Relaxed surfaces of SnTeSe (P21/m)

Miller indices refer to the conventional cell with roughly a = 6.3 Å, b = 4.1 Å, c = 7.2 Å, beta = 104.0°. A slab's termination, or an adsorbate's site, needn't be the most stable one. Unless it was free, the lattice is the bulk crystal's, which may come from another functional.

A (10-1) slab (6 Se, 6 Sn and 6 Te atoms), relaxed in r2SCAN+rVV10:
18
Lattice="4.1014 0 0 0 8.3895 0 0 0 27.6646" pbc="T T F"
Se 3.076 5.444 7.128
Sn 1.025 3.702 7.656
Te 3.076 1.37 7.822
Te 1.025 8.364 9.373
Sn 3.076 6.03 9.824
Se 1.025 4.26 10.262
Se 3.076 2.001 12.285
Sn 1.025 0.25 12.687
Te 3.076 6.322 13.077
Te 1.025 4.812 14.588
Sn 3.076 2.494 14.978
Se 1.025 0.743 15.379
Se 3.076 6.874 17.403
Sn 1.025 5.104 17.841
Te 3.076 2.77 18.291
Te 1.025 1.374 19.843
Sn 3.076 7.432 20.008
Se 1.025 5.69 20.536

A (10-2) slab (10 Se, 10 Sn and 10 Te atoms), relaxed in r2SCAN+rVV10 with the first 12 atoms held:
30
Lattice="4.1014 0 0 0 12.9632 0 0 0 31.1547" pbc="T T F"
Se 1.025 1.247 13.15
Te 3.076 7.283 13.266
Sn 3.076 3.005 13.489
Sn 1.025 9.57 13.8
Te 1.025 5.292 14.024
Se 3.076 11.327 14.14
Se 1.025 8.947 16.48
Te 3.076 2.02 16.596
Sn 3.076 10.705 16.819
Sn 1.025 4.307 17.131
Te 1.025 0.029 17.354
Se 3.076 6.064 17.47
Sn 1.025 6.997 7.171
Se 3.076 8.797 7.475
Te 3.076 12.503 9.797
Se 1.025 6.521 9.874
Sn 3.076 8.292 10.159
Sn 1.025 1.775 10.536
Te 1.025 10.617 10.686
Se 3.076 3.575 10.776
Se 1.025 3.735 19.826
Te 3.076 9.665 20.006
Sn 3.076 5.499 20.162
Sn 1.025 12 20.427
Se 3.076 0.86 20.632
Te 1.025 7.719 20.855
Se 1.025 11.71 23.21
Sn 3.076 0.533 23.26
Te 3.076 4.73 23.296
Te 1.025 2.841 23.947

A (20-1) slab (10 Se, 10 Sn and 10 Te atoms), relaxed in r2SCAN+rVV10 with the first 14 atoms held:
30
Lattice="4.1014 0 0 0 14.2331 0 0 0 30.5667" pbc="T T F"
Sn 1.025 4.947 11.982
Te 1.025 9.879 12.111
Te 3.076 2.943 13.206
Sn 3.076 7.875 13.335
Se 3.076 12.848 14.023
Se 1.025 6.385 14.327
Sn 1.025 11.358 15.015
Te 1.025 2.057 15.144
Te 3.076 9.354 16.239
Sn 3.076 0.053 16.368
Se 3.076 5.026 17.056
Se 1.025 12.796 17.36
Sn 1.025 3.536 18.048
Te 1.025 8.468 18.177
Te 3.076 4.321 7.198
Se 3.076 14.144 7.982
Te 1.025 3.499 8.969
Sn 1.025 12.707 9.101
Te 3.076 10.619 10.149
Sn 3.076 1.432 10.278
Se 3.076 6.442 10.984
Se 1.025 14.212 11.326
Te 3.076 1.501 19.337
Sn 3.076 6.438 19.326
Se 3.076 11.259 20.119
Se 1.025 5 20.411
Sn 1.025 9.771 21.189
Te 1.025 0.702 21.259
Sn 3.076 12.834 22.27
Se 1.025 11.505 23.463

A (101) slab (8 Se, 8 Sn and 8 Te atoms), relaxed in r2SCAN+rVV10:
24
Lattice="4.1014 0 0 0 10.3827 0 0 0 28.6681" pbc="T T F"
Sn 3.076 1.454 7.007
Te 3.076 4.732 7.242
Se 3.076 8.964 7.256
Se 1.025 1.533 8.814
Te 1.025 5.8 8.92
Sn 1.025 9.206 8.998
Sn 3.076 5.922 11.33
Se 3.076 3.176 11.43
Te 3.076 9.224 11.363
Te 1.025 0.055 13.099
Se 1.025 6.084 13.073
Sn 1.025 3.285 13.207
Sn 3.076 0.243 15.462
Te 3.076 3.473 15.569
Se 3.076 7.827 15.595
Se 1.025 0.352 17.238
Te 1.025 4.687 17.305
Sn 1.025 7.989 17.338
Sn 3.076 4.704 19.67
Te 3.076 8.111 19.748
Se 3.076 1.995 19.854
Se 1.025 4.947 21.412
Te 1.025 9.179 21.426
Sn 1.025 2.074 21.661

A (100) slab (18 Se, 18 Sn and 18 Te atoms), relaxed in r2SCAN+rVV10:
54
Lattice="7.0924 0 0 0 12.3042 0 0 0 34.6712" pbc="T T F"
Te 2.829 1.025 7.56
Te 2.509 3.168 9.246
Te 2.509 11.187 9.246
Se 6.014 1.025 9.687
Se 5.928 5.175 9.774
Se 5.928 9.18 9.774
Sn 1.17 1.025 11.222
Sn 4.902 3.058 11.179
Sn 4.902 11.297 11.179
Sn 1.101 5.083 11.364
Sn 5.026 7.177 11.409
Sn 1.101 9.272 11.364
Se 0.086 3.039 12.753
Se 0.086 11.315 12.753
Se 0.151 7.177 12.883
Te 3.594 1.025 13.004
Te 3.738 5.057 13.303
Te 3.738 9.298 13.303
Te 4.265 3.098 15.4
Te 4.265 11.257 15.4
Te 4.228 7.177 15.51
Se 0.669 1.025 15.75
Se 0.716 5.139 15.82
Se 0.716 9.216 15.82
Sn 2.889 1.025 17.312
Sn 6.764 3.083 17.282
Sn 6.764 11.272 17.282
Sn 2.966 5.119 17.389
Sn 6.841 7.177 17.359
Sn 2.966 9.235 17.389
Se 1.922 3.064 18.852
Se 1.969 7.177 18.921
Se 1.922 11.291 18.852
Te 5.503 1.025 19.161
Te 5.465 5.105 19.271
Te 5.465 9.25 19.271
Te 5.993 3.146 21.369
Te 5.993 11.209 21.369
Te 6.137 7.177 21.667
Se 2.487 1.025 21.788
Se 2.552 5.163 21.918
Se 2.552 9.192 21.918
Sn 4.704 1.025 23.262
Sn 1.537 3.12 23.307
Sn 1.537 11.235 23.307
Sn 1.468 7.177 23.45
Sn 4.828 5.145 23.492
Sn 4.828 9.21 23.492
Se 3.802 3.027 24.897
Se 3.802 11.327 24.897
Se 3.716 7.177 24.984
Te 0.129 5.035 25.426
Te 0.129 9.32 25.426
Te 6.901 7.177 27.111
